Relaxed structures from a DFT study of these cases:
- a Si dangling bond (backed by three O) with Sb in place of the Si near the interface of SiO2 on the polar faces of 4H-SiC
- a Si dangling bond (backed by three O) near the interface of SiO2 on the polar faces of 4H-SiC

They can include metastable forms and reference structures, such as a clean host or a free molecule. Learned potentials proposed many of the starting structures, and made any amorphous part.

A periodic cell (C91H7O63SbSi119, charge -2), relaxed in r2SCAN:
281
Lattice="11.0972 0 0 -0.4268 11.089 0 -0.8096 0.6209 25.9901" pbc="T T T"
C 4.064 4.642 0.49
C 4.938 1.641 0.632
C 3.173 7.638 0.621
C 7.963 1.056 0.735
C 1.895 2.393 0.749
C 0.979 5.308 0.726
C 6.164 6.869 0.692
C 8.281 9.036 0.695
C 10.854 0.118 0.752
C 10.016 3.063 0.77
C 7.034 3.901 0.771
C 9.186 6.073 0.804
C 0.187 8.297 0.797
C 5.307 9.823 0.778
C 2.319 10.573 0.751
Si 3.635 2.905 1.231
Si 2.766 5.862 1.171
Si 6.592 2.188 1.349
Si 5.735 5.135 1.299
Si 4.882 8.091 1.337
Si 1.898 8.83 1.339
Si 7.038 10.329 1.277
Si 1.459 0.675 1.38
Si 0.609 3.579 1.384
Si 8.74 4.324 1.379
Si -0.224 6.593 1.434
Si 7.857 7.329 1.351
Si 9.986 9.508 1.377
Si 4.036 11.053 1.357
Si 9.645 1.374 1.492
C 2.754 5.843 3.12
C 6.591 2.152 3.229
C 3.618 2.9 3.161
C 5.727 5.114 3.194
C 7.876 7.319 3.231
C 4.878 8.077 3.214
C 1.906 8.805 3.225
C 7.036 10.309 3.19
C 4.036 11.041 3.235
C 1.47 0.667 3.257
C 9.6 1.393 3.325
C 0.618 3.611 3.256
C 8.736 4.356 3.253
C -0.223 6.577 3.282
C 10 9.527 3.257
Si 5.309 3.385 3.834
Si 2.335 4.125 3.821
Si 4.448 6.343 3.815
Si 1.497 7.066 3.849
Si 6.589 8.571 3.833
Si 6.174 0.425 3.858
Si 3.182 1.177 3.855
Si 0.209 1.895 3.907
Si 8.295 2.627 3.888
Si 10.448 4.844 3.886
Si 7.436 5.592 3.852
Si 9.582 7.805 3.882
Si 3.608 9.308 3.862
Si 0.621 10.025 3.877
Si 8.722 10.756 3.893
C 5.306 3.365 5.742
C 2.339 4.108 5.733
C 7.437 5.582 5.744
C 4.447 6.327 5.726
C 1.488 7.059 5.744
C 6.586 8.548 5.736
C 6.164 0.403 5.753
C 3.179 1.155 5.76
C 0.195 1.882 5.79
C 8.292 2.619 5.769
C 10.437 4.836 5.767
C 9.579 7.793 5.768
C 3.602 9.286 5.757
C 0.617 10.014 5.773
C 8.719 10.742 5.778
Si 1.478 0.656 6.403
Si 9.573 1.384 6.387
Si 6.583 2.126 6.379
Si 3.607 2.878 6.385
Si 0.636 3.616 6.381
Si 8.722 4.349 6.371
Si 5.726 5.098 6.36
Si 2.755 5.83 6.38
Si -0.22 6.566 6.372
Si 7.86 7.314 6.364
Si 4.88 8.053 6.37
Si 1.904 8.784 6.387
Si 10.006 9.52 6.397
Si 7.01 10.267 6.395
Si 4.032 11.01 6.389
C 5.726 5.111 8.248
C 7.862 7.33 8.245
C 1.478 0.669 8.297
C 9.575 1.393 8.265
C 6.58 2.126 8.268
C 3.612 2.886 8.291
C 0.641 3.626 8.264
C 8.729 4.356 8.255
C 2.757 5.84 8.284
C -0.215 6.582 8.253
C 4.885 8.063 8.271
C 1.906 8.795 8.284
C 10.009 9.536 8.286
C 7.013 10.277 8.291
C 4.033 11.021 8.291
Si 6.993 3.859 8.846
Si 9.161 6.112 8.838
Si 7.873 0.918 8.921
Si 4.881 1.652 8.945
Si 1.909 2.401 8.928
Si 10.037 3.11 8.861
Si 4.034 4.61 8.922
Si 1.05 5.346 8.912
Si 6.163 6.832 8.893
Si 3.187 7.565 8.919
Si 0.197 8.304 8.906
Si 8.296 9.047 8.908
Si 5.308 9.785 8.922
Si 2.33 10.524 8.92
Si -0.665 11.266 8.914
C 10.05 3.108 10.727
C 6.99 3.86 10.703
C 9.161 6.126 10.692
C 7.88 0.934 10.839
C 1.912 2.419 10.839
C 4.039 4.619 10.831
C 1.05 5.351 10.828
C 6.168 6.838 10.796
C 3.192 7.577 10.83
C 0.196 8.306 10.8
C 8.297 9.057 10.805
C 5.31 9.793 10.832
C 2.328 10.533 10.815
C -0.666 11.28 10.808
C 4.883 1.656 10.874
Si 8.733 4.364 11.131
Si 1.472 0.685 11.42
Si 5.772 5.097 11.404
Si -0.262 6.571 11.41
Si 7.885 7.308 11.402
Si 1.896 8.807 11.427
Si 10.014 9.549 11.407
Si 7.022 10.288 11.448
Si 9.594 1.435 11.465
Si 6.603 2.177 11.464
Si 3.608 2.908 11.505
Si 0.602 3.627 11.471
Si 2.763 5.85 11.457
Si 4.902 8.066 11.468
Si 4.021 11.006 11.483
C 8.736 4.339 12.861
C 1.477 0.675 13.284
C 5.812 5.081 13.288
C -0.29 6.538 13.314
C 7.898 7.274 13.303
C 1.875 8.794 13.312
C 10.014 9.563 13.285
C 7.018 10.281 13.344
C 9.584 1.456 13.447
C 6.616 2.18 13.406
C 0.567 3.628 13.432
C 2.775 5.857 13.367
C 4.913 8.057 13.415
C 4.018 10.98 13.413
C 3.583 2.919 13.475
Si 7.631 5.445 13.832
Si 8.353 2.874 13.922
Si 10.198 4.799 13.884
Si 4.543 6.3 13.92
Si 1.414 7.068 13.907
Si 9.593 7.819 13.856
Si 0.615 10.045 13.901
Si 8.726 10.784 13.943
Si 6.168 0.429 13.973
Si 3.163 1.148 13.971
Si 0.224 1.876 13.998
Si 5.345 3.417 13.974
Si 6.656 8.527 13.971
Si 3.556 9.217 14.037
Si 2.255 4.191 14.051
C 8.718 4.406 15.185
H 1.262 7.129 15.357
O 9.531 7.95 15.497
O 6.042 0.419 15.595
O 2.959 1.028 15.611
O 5.491 3.637 15.619
O 4.736 6.171 15.557
O 6.973 8.569 15.614
O 0.671 10.211 15.556
O 8.727 10.522 15.583
O 0.425 1.661 15.672
O 2.065 4.452 15.69
O 3.332 8.946 15.669
Si 8.473 9.008 16.136
Si 1.529 0.551 16.23
H 8.694 4.453 16.272
Si 5.224 4.954 16.526
Si 6.215 0.745 17.147
H 10.379 1.795 17.088
Si 2.427 5.131 17.114
O 2.426 6.75 17.132
Si 3.074 8.243 17.114
O 7.446 1.77 17.315
O 3.93 4.635 17.482
O 6.322 5.398 17.613
O 8.723 8.961 17.713
O 4.886 1.446 17.765
O 4.538 8.154 17.803
O 1.225 11.511 17.838
O 6.071 10.4 17.88
O 10.012 1.608 17.965
O 2.104 9.111 18.083
O 1.525 4.56 18.335
Si 8.576 2.172 18.397
O 8.635 3.787 18.573
Si 5.564 9.068 18.64
O 8.93 6.48 18.71
Si 8.383 7.984 18.946
Si 1.478 10.332 18.947
O 6.758 8.052 19.071
Si 4.597 2.216 19.169
O 3.029 2.602 19.297
O 5.558 3.456 19.45
Si 8.68 5.089 19.534
Sb 5.56 5.405 19.48
O 0.057 10.015 19.641
Si 1.901 3.684 19.661
O 8.154 1.417 19.77
O 4.825 9.529 19.986
O 0.562 2.961 20.21
O 2.495 10.667 20.188
O 4.981 1.136 20.303
O 7.303 5.311 20.341
O 9.032 8.603 20.277
O 9.876 4.87 20.599
Si 4.051 10.751 20.689
Si 10.091 9.696 20.819
O 2.451 4.655 20.875
Si 8.664 1.166 21.277
Si -0.496 3.595 21.284
O 9.263 10.994 21.316
O 9.516 2.487 21.699
O 1.059 6.696 21.745
O -0.221 9.021 22.06
O 7.347 0.931 22.205
Si 1.66 5.249 22.179
O 4.531 10.645 22.231
O 0.429 4.207 22.489
Si 0.206 7.637 22.758
Si 5.622 11.526 23.075
O 9.975 6.798 23.192
O 2.545 5.516 23.499
O 5.205 1.578 23.805
O 1.161 7.923 24.032
O 8.852 4.467 24.079
O 4.12 3.711 24.203
O 2.619 1.597 24.35
O 9.752 2.035 24.3
O 5.081 6.007 24.289
O 3.941 8.201 24.262
O 6.674 8.264 24.263
O 2.381 10.13 24.317
O 8.709 10.385 24.316
O 6.167 10.668 24.311
O 0 11.253 24.321
Si 9.596 5.885 24.473
Si 3.688 5.183 24.615
Si 4.073 2.216 24.75
Si 5.323 7.526 24.824
Si 2.447 8.579 24.774
Si 7.321 9.68 24.842
Si 1.499 11.333 24.906
Si 9.633 11.634 24.888
Si 8.795 3.134 25.043
O 7.435 2.166 25.314
O -0.085 5.685 25.277
O 8.55 6.777 25.339
H 1.003 3.027 25.645
H 6.258 4.506 25.667
H -0.645 8.871 25.692
H 4.464 10.457 25.676

A periodic cell (C91H7O63SbSi119, charge +2), relaxed in r2SCAN:
281
Lattice="11.0972 0 0 -0.4268 11.089 0 -0.8096 0.6209 25.9901" pbc="T T T"
C 4.057 4.631 0.49
C 4.928 1.63 0.632
C 3.169 7.623 0.609
C 10.849 0.108 0.743
C 7.96 1.039 0.711
C 1.883 2.381 0.742
C 0.963 5.291 0.697
C 6.159 6.859 0.684
C 8.277 9.024 0.686
C 2.315 10.559 0.739
C 10.009 3.044 0.765
C 7.027 3.884 0.761
C 9.187 6.057 0.782
C 0.185 8.287 0.784
C 5.3 9.813 0.766
Si 3.622 2.898 1.217
Si 2.753 5.858 1.153
Si 7.027 10.32 1.25
Si 6.585 2.172 1.332
Si 5.731 5.129 1.278
Si 7.847 7.328 1.337
Si 4.873 8.085 1.315
Si 1.897 8.821 1.325
Si 4.027 11.042 1.344
Si 1.455 0.659 1.36
Si 0.595 3.572 1.368
Si 8.731 4.309 1.371
Si -0.227 6.595 1.423
Si 9.978 9.502 1.361
Si 9.63 1.361 1.479
C 3.618 2.894 3.15
C 2.747 5.839 3.111
C 1.467 0.666 3.245
C 6.594 2.145 3.22
C 0.616 3.605 3.248
C 8.734 4.353 3.246
C 5.726 5.107 3.182
C 7.877 7.313 3.219
C 4.877 8.068 3.202
C 1.904 8.803 3.217
C 10 9.518 3.245
C 7.034 10.308 3.175
C 4.033 11.032 3.227
C 9.6 1.384 3.316
C -0.222 6.567 3.272
Si 6.166 0.426 3.85
Si 3.181 1.177 3.845
Si 5.304 3.384 3.83
Si 2.337 4.124 3.809
Si 7.434 5.591 3.843
Si 4.445 6.339 3.812
Si 1.497 7.074 3.841
Si 6.587 8.571 3.824
Si 0.207 1.893 3.909
Si 8.295 2.63 3.878
Si 10.441 4.841 3.879
Si 9.578 7.806 3.879
Si 3.604 9.306 3.854
Si 0.617 10.027 3.869
Si 8.722 10.75 3.887
C 6.169 0.413 5.744
C 3.183 1.169 5.749
C 5.312 3.376 5.732
C 2.342 4.122 5.724
C 7.441 5.592 5.736
C 4.452 6.339 5.717
C 1.493 7.071 5.737
C 6.59 8.562 5.724
C 3.607 9.3 5.749
C 0.2 1.894 5.785
C 8.296 2.628 5.76
C 10.442 4.847 5.759
C 9.585 7.804 5.761
C 0.621 10.027 5.765
C 8.724 10.751 5.77
Si 1.483 0.664 6.399
Si 9.58 1.392 6.382
Si 6.586 2.132 6.373
Si 3.612 2.887 6.381
Si 0.639 3.624 6.377
Si 8.728 4.356 6.367
Si 5.73 5.105 6.355
Si 2.763 5.838 6.376
Si -0.215 6.574 6.367
Si 7.866 7.322 6.358
Si 4.885 8.062 6.365
Si 1.908 8.794 6.384
Si 10.013 9.528 6.395
Si 7.016 10.273 6.391
Si 4.037 11.021 6.385
C 8.729 4.357 8.246
C 5.725 5.111 8.238
C -0.213 6.582 8.243
C 7.861 7.332 8.233
C 1.478 0.671 8.289
C 9.575 1.391 8.257
C 6.58 2.126 8.256
C 3.612 2.885 8.281
C 0.643 3.628 8.258
C 2.758 5.842 8.275
C 4.885 8.064 8.26
C 1.906 8.797 8.275
C 10.01 9.536 8.279
C 7.013 10.279 8.282
C 4.033 11.021 8.282
Si 6.992 3.854 8.841
Si 9.164 6.113 8.83
Si 7.875 0.915 8.922
Si 4.883 1.649 8.944
Si 1.911 2.399 8.93
Si 10.04 3.105 8.859
Si 4.034 4.606 8.921
Si 1.054 5.345 8.915
Si 6.165 6.829 8.891
Si 3.189 7.564 8.919
Si 0.2 8.299 8.906
Si 8.298 9.044 8.908
Si 5.309 9.782 8.924
Si 2.333 10.52 8.919
Si -0.662 11.264 8.915
C 10.052 3.095 10.723
C 6.981 3.849 10.691
C 9.159 6.122 10.678
C 7.876 0.924 10.83
C 1.906 2.412 10.835
C 4.036 4.611 10.825
C 1.048 5.344 10.822
C 6.163 6.832 10.785
C 3.19 7.569 10.822
C 0.191 8.297 10.795
C 8.293 9.046 10.8
C 5.307 9.786 10.825
C 2.325 10.525 10.806
C -0.67 11.277 10.804
C 4.878 1.652 10.87
Si 8.721 4.363 11.117
Si 1.467 0.68 11.426
Si 5.765 5.098 11.403
Si -0.264 6.565 11.415
Si 7.875 7.304 11.403
Si 1.891 8.804 11.435
Si 10.007 9.547 11.415
Si 9.581 1.429 11.476
Si 6.6 2.168 11.471
Si 3.598 2.906 11.518
Si 0.601 3.628 11.479
Si 2.757 5.848 11.467
Si 4.895 8.066 11.476
Si 7.014 10.284 11.456
Si 4.016 11.002 11.494
C 8.746 4.33 12.84
C 1.477 0.678 13.277
C 5.818 5.079 13.277
C -0.288 6.534 13.312
C 7.901 7.268 13.293
C 1.876 8.796 13.306
C 10.016 9.558 13.28
C 7.019 10.278 13.337
C 9.585 1.45 13.446
C 6.619 2.177 13.4
C 0.57 3.628 13.427
C 2.78 5.857 13.363
C 4.917 8.055 13.407
C 4.017 10.978 13.408
C 3.587 2.92 13.472
Si 7.633 5.44 13.823
Si 8.351 2.881 13.913
Si 10.192 4.797 13.88
Si 4.546 6.302 13.935
Si 1.417 7.073 13.918
Si 9.591 7.818 13.875
Si 0.614 10.05 13.912
Si 6.163 0.427 13.988
Si 3.162 1.149 13.986
Si 0.225 1.877 14.021
Si 5.346 3.42 13.996
Si 6.656 8.527 13.982
Si 8.724 10.777 13.958
Si 2.254 4.197 14.069
Si 3.553 9.216 14.055
C 8.711 4.414 15.17
H 1.259 7.138 15.364
O 9.528 7.949 15.5
O 6.043 0.419 15.595
O 2.957 1.027 15.611
O 5.51 3.647 15.618
O 4.762 6.17 15.552
O 6.978 8.561 15.607
O 0.668 10.221 15.552
O 8.725 10.516 15.583
O 0.435 1.67 15.671
O 2.034 4.47 15.684
O 3.326 8.934 15.664
Si 8.472 9.007 16.161
Si 1.531 0.553 16.254
H 8.682 4.461 16.256
Si 5.225 4.955 16.549
Si 2.414 5.131 17.129
O 2.422 6.749 17.114
Si 3.072 8.241 17.133
Si 6.229 0.734 17.163
H 10.413 1.846 17.158
O 7.466 1.759 17.294
O 3.916 4.621 17.46
O 6.321 5.404 17.622
O 8.724 8.958 17.726
O 1.65 0.426 17.849
O 4.899 1.431 17.774
O 4.539 8.153 17.799
O 6.09 10.38 17.863
O 10.014 1.59 17.999
O 2.095 9.119 18.074
O 1.516 4.551 18.34
Si 8.574 2.172 18.402
O 8.638 3.789 18.545
Si 5.571 9.06 18.645
O 8.937 6.476 18.701
Si 8.383 7.973 18.96
Si 1.472 10.329 18.959
O 6.759 8.038 19.073
Si 4.606 2.212 19.176
O 3.037 2.6 19.288
O 5.572 3.451 19.437
Si 8.694 5.083 19.521
Sb 5.58 5.398 19.509
O 0.048 10.011 19.64
Si 1.904 3.669 19.664
O 8.127 1.428 19.773
O 4.832 9.535 19.983
O 0.574 2.937 20.224
O 2.491 10.66 20.195
O 4.978 1.138 20.322
O 7.326 5.299 20.348
O 9.029 8.593 20.291
O 9.895 4.857 20.581
Si 4.047 10.748 20.685
Si 10.08 9.7 20.814
O 2.449 4.647 20.878
Si 8.658 1.169 21.269
Si -0.493 3.582 21.275
O 9.252 10.995 21.318
O 9.509 2.486 21.708
O 1.06 6.7 21.743
O -0.229 9.036 22.07
O 7.353 0.926 22.223
Si 1.648 5.244 22.164
O 4.519 10.634 22.237
O 0.414 4.211 22.495
Si 0.197 7.643 22.733
Si 5.62 11.509 23.056
O 9.965 6.798 23.181
O 2.528 5.516 23.503
O 5.217 1.555 23.829
O 1.136 7.917 24.039
O 8.82 4.463 24.091
O 4.117 3.7 24.215
O 9.757 2.027 24.301
O 5.086 5.985 24.301
O 3.938 8.178 24.257
O 6.689 8.233 24.272
O 2.395 10.118 24.324
O 8.713 10.363 24.322
O 6.156 10.646 24.31
O -0.001 11.232 24.317
O 2.612 1.591 24.357
Si 9.586 5.876 24.435
Si 3.679 5.175 24.585
Si 4.072 2.201 24.728
Si 2.44 8.559 24.739
Si 5.323 7.51 24.799
Si 7.317 9.666 24.815
Si 1.499 11.319 24.879
Si 9.631 11.619 24.86
Si 8.792 3.117 25.021
O 7.438 2.136 25.316
O -0.104 5.682 25.277
O 8.563 6.77 25.346
H 0.991 3.014 25.636
H 6.248 4.49 25.656
H -0.644 8.859 25.679
H 4.459 10.443 25.663

A periodic cell (C91H7O63SbSi119), relaxed in r2SCAN:
281
Lattice="11.0972 0 0 -0.4268 11.089 0 -0.8096 0.6209 25.9901" pbc="T T T"
C 4.06 4.63 0.497
C 4.932 1.629 0.638
C 3.169 7.621 0.619
C 7.959 1.037 0.728
C 1.885 2.378 0.75
C 0.97 5.296 0.718
C 6.156 6.858 0.692
C 8.275 9.023 0.694
C 2.316 10.556 0.748
C 10.849 0.107 0.752
C 10.012 3.046 0.774
C 7.031 3.885 0.769
C 9.182 6.062 0.804
C 0.182 8.285 0.793
C 5.301 9.811 0.774
Si 3.625 2.893 1.225
Si 2.752 5.849 1.162
Si 6.595 2.17 1.34
Si 5.737 5.125 1.287
Si 7.853 7.316 1.343
Si 4.875 8.081 1.324
Si 1.894 8.814 1.333
Si 7.031 10.317 1.261
Si 1.458 0.657 1.369
Si 0.604 3.574 1.374
Si 8.737 4.313 1.38
Si -0.226 6.581 1.425
Si 9.982 9.495 1.368
Si 4.032 11.038 1.353
Si 9.632 1.36 1.485
C 2.749 5.839 3.118
C 6.593 2.147 3.228
C 3.619 2.894 3.155
C 5.727 5.108 3.188
C 7.874 7.315 3.227
C 4.876 8.068 3.209
C 1.903 8.802 3.223
C 7.032 10.308 3.183
C 4.033 11.032 3.233
C 1.467 0.665 3.251
C 9.6 1.384 3.321
C 0.617 3.605 3.253
C 8.734 4.352 3.254
C -0.223 6.568 3.28
C 9.998 9.518 3.25
Si 3.183 1.175 3.849
Si 5.308 3.383 3.836
Si 2.339 4.122 3.814
Si 7.437 5.59 3.848
Si 4.447 6.337 3.817
Si 1.495 7.068 3.844
Si 6.59 8.567 3.829
Si 6.169 0.425 3.854
Si 0.208 1.892 3.913
Si 8.297 2.629 3.883
Si 10.444 4.84 3.884
Si 9.581 7.801 3.881
Si 3.605 9.303 3.858
Si 0.617 10.023 3.872
Si 8.724 10.747 3.891
C 6.168 0.414 5.748
C 5.311 3.378 5.738
C 2.341 4.122 5.728
C 7.441 5.593 5.74
C 4.452 6.34 5.723
C 1.492 7.071 5.741
C 6.589 8.563 5.73
C 3.182 1.17 5.753
C 0.199 1.894 5.788
C 8.296 2.629 5.764
C 10.441 4.847 5.764
C 9.583 7.805 5.764
C 3.606 9.301 5.753
C 0.62 10.027 5.768
C 8.723 10.752 5.773
Si 1.48 0.666 6.4
Si 9.577 1.393 6.383
Si 6.584 2.135 6.374
Si 3.611 2.89 6.382
Si 0.638 3.626 6.378
Si 8.726 4.359 6.37
Si 5.728 5.108 6.357
Si 2.761 5.841 6.378
Si -0.218 6.576 6.368
Si 7.863 7.325 6.359
Si 4.883 8.065 6.367
Si 1.906 8.796 6.385
Si 10.009 9.53 6.395
Si 7.014 10.276 6.392
Si 4.035 11.024 6.386
C 8.73 4.357 8.248
C 5.725 5.111 8.242
C -0.214 6.582 8.245
C 7.861 7.332 8.236
C 1.477 0.671 8.29
C 9.576 1.392 8.257
C 6.58 2.127 8.258
C 3.612 2.886 8.283
C 0.643 3.628 8.257
C 2.757 5.841 8.277
C 4.885 8.064 8.263
C 1.905 8.797 8.277
C 10.01 9.536 8.281
C 7.013 10.28 8.285
C 4.033 11.021 8.284
Si 6.991 3.858 8.84
Si 9.161 6.114 8.829
Si 7.873 0.919 8.917
Si 4.881 1.652 8.939
Si 1.908 2.402 8.926
Si 10.038 3.107 8.854
Si 4.032 4.609 8.917
Si 1.05 5.346 8.911
Si 6.162 6.831 8.889
Si 3.186 7.566 8.916
Si 0.196 8.302 8.903
Si 8.295 9.046 8.904
Si 5.307 9.785 8.921
Si 2.33 10.523 8.916
Si -0.666 11.267 8.91
C 10.05 3.097 10.717
C 6.983 3.85 10.692
C 9.159 6.12 10.679
C 7.876 0.925 10.83
C 1.906 2.411 10.834
C 4.036 4.611 10.826
C 1.047 5.344 10.822
C 6.164 6.831 10.787
C 3.189 7.569 10.822
C 0.191 8.297 10.795
C 8.294 9.047 10.801
C 5.307 9.786 10.826
C 2.324 10.525 10.806
C -0.67 11.276 10.804
C 4.879 1.652 10.87
Si 8.73 4.356 11.112
Si 1.47 0.677 11.417
Si 5.769 5.094 11.396
Si -0.261 6.563 11.405
Si 7.879 7.301 11.395
Si 1.894 8.801 11.425
Si 10.011 9.544 11.405
Si 7.018 10.281 11.446
Si 9.585 1.427 11.461
Si 6.603 2.166 11.46
Si 3.601 2.902 11.505
Si 0.603 3.624 11.465
Si 2.76 5.844 11.456
Si 4.898 8.063 11.465
Si 4.019 10.999 11.483
C 8.736 4.34 12.837
C 1.474 0.679 13.276
C 5.812 5.084 13.278
C -0.29 6.537 13.309
C 7.897 7.273 13.293
C 1.874 8.798 13.303
C 10.013 9.561 13.277
C 7.017 10.281 13.335
C 9.582 1.454 13.442
C 6.616 2.18 13.397
C 0.565 3.63 13.426
C 2.776 5.859 13.36
C 4.913 8.058 13.406
C 4.016 10.982 13.406
C 3.584 2.921 13.469
Si 7.633 5.441 13.811
Si 8.353 2.881 13.897
Si 10.192 4.796 13.866
Si 4.544 6.302 13.922
Si 1.417 7.072 13.904
Si 9.591 7.818 13.862
Si 0.615 10.048 13.899
Si 8.725 10.779 13.943
Si 6.165 0.428 13.973
Si 3.161 1.149 13.973
Si 0.223 1.876 14.006
Si 5.345 3.419 13.981
Si 6.655 8.528 13.969
Si 3.554 9.218 14.039
Si 2.254 4.194 14.052
C 8.715 4.412 15.164
H 1.263 7.138 15.352
O 4.753 6.173 15.549
O 9.528 7.95 15.494
O 0.669 10.216 15.547
O 6.045 0.422 15.589
O 2.957 1.03 15.606
O 5.503 3.644 15.614
O 6.974 8.565 15.604
O 8.725 10.52 15.577
O 0.428 1.665 15.668
O 2.044 4.465 15.68
O 3.328 8.942 15.661
Si 8.471 9.008 16.142
Si 1.529 0.551 16.236
H 8.689 4.458 16.25
Si 5.224 4.955 16.532
Si 6.225 0.74 17.148
H 10.398 1.818 17.121
Si 2.419 5.132 17.115
O 2.425 6.75 17.117
Si 3.073 8.243 17.117
O 7.463 1.762 17.299
O 3.922 4.628 17.463
O 6.32 5.402 17.613
O 8.722 8.958 17.714
O 4.898 1.441 17.766
O 4.538 8.155 17.796
O 1.221 11.511 17.838
O 6.082 10.39 17.865
O 10.018 1.606 17.985
O 2.1 9.115 18.074
O 1.522 4.558 18.335
Si 8.576 2.171 18.399
O 8.629 3.787 18.561
Si 5.569 9.065 18.637
O 8.933 6.476 18.703
Si 8.383 7.978 18.948
Si 1.476 10.33 18.949
O 6.758 8.045 19.067
Si 4.603 2.216 19.169
O 3.034 2.602 19.288
O 5.565 3.456 19.441
Si 8.685 5.086 19.528
Sb 5.569 5.405 19.49
O 0.056 10.011 19.642
Si 1.903 3.677 19.658
O 8.143 1.418 19.77
O 4.832 9.535 19.98
O 0.568 2.95 20.213
O 2.495 10.665 20.186
O 4.98 1.14 20.31
O 7.312 5.31 20.343
O 9.031 8.596 20.279
O 9.882 4.86 20.592
Si 4.051 10.751 20.683
Si 10.086 9.693 20.816
O 2.45 4.649 20.876
Si 8.663 1.162 21.272
Si -0.494 3.585 21.277
O 9.259 10.989 21.318
O 9.516 2.48 21.703
O 1.058 6.693 21.747
O -0.228 9.02 22.066
O 7.351 0.924 22.214
Si 1.654 5.241 22.172
O 4.524 10.64 22.231
O 0.423 4.203 22.49
Si 0.197 7.632 22.749
Si 5.622 11.514 23.065
O 9.968 6.789 23.192
O 2.537 5.51 23.503
O 5.214 1.562 23.821
O 1.142 7.911 24.04
O 8.83 4.458 24.092
O 4.112 3.697 24.216
O 9.759 2.028 24.305
O 5.082 5.987 24.302
O 3.935 8.177 24.262
O 6.676 8.243 24.27
O 2.385 10.112 24.326
O 8.709 10.369 24.326
O 6.16 10.652 24.31
O -0.002 11.236 24.323
O 2.619 1.582 24.359
Si 9.59 5.874 24.463
Si 3.681 5.173 24.604
Si 4.074 2.2 24.743
Si 5.32 7.51 24.815
Si 2.44 8.557 24.759
Si 7.316 9.666 24.832
Si 1.497 11.316 24.896
Si 9.63 11.623 24.877
Si 8.795 3.119 25.036
O 7.44 2.14 25.319
O -0.094 5.661 25.277
O 8.55 6.764 25.345
H 0.993 3.01 25.645
H 6.253 4.493 25.665
H -0.648 8.859 25.688
H 4.459 10.443 25.672
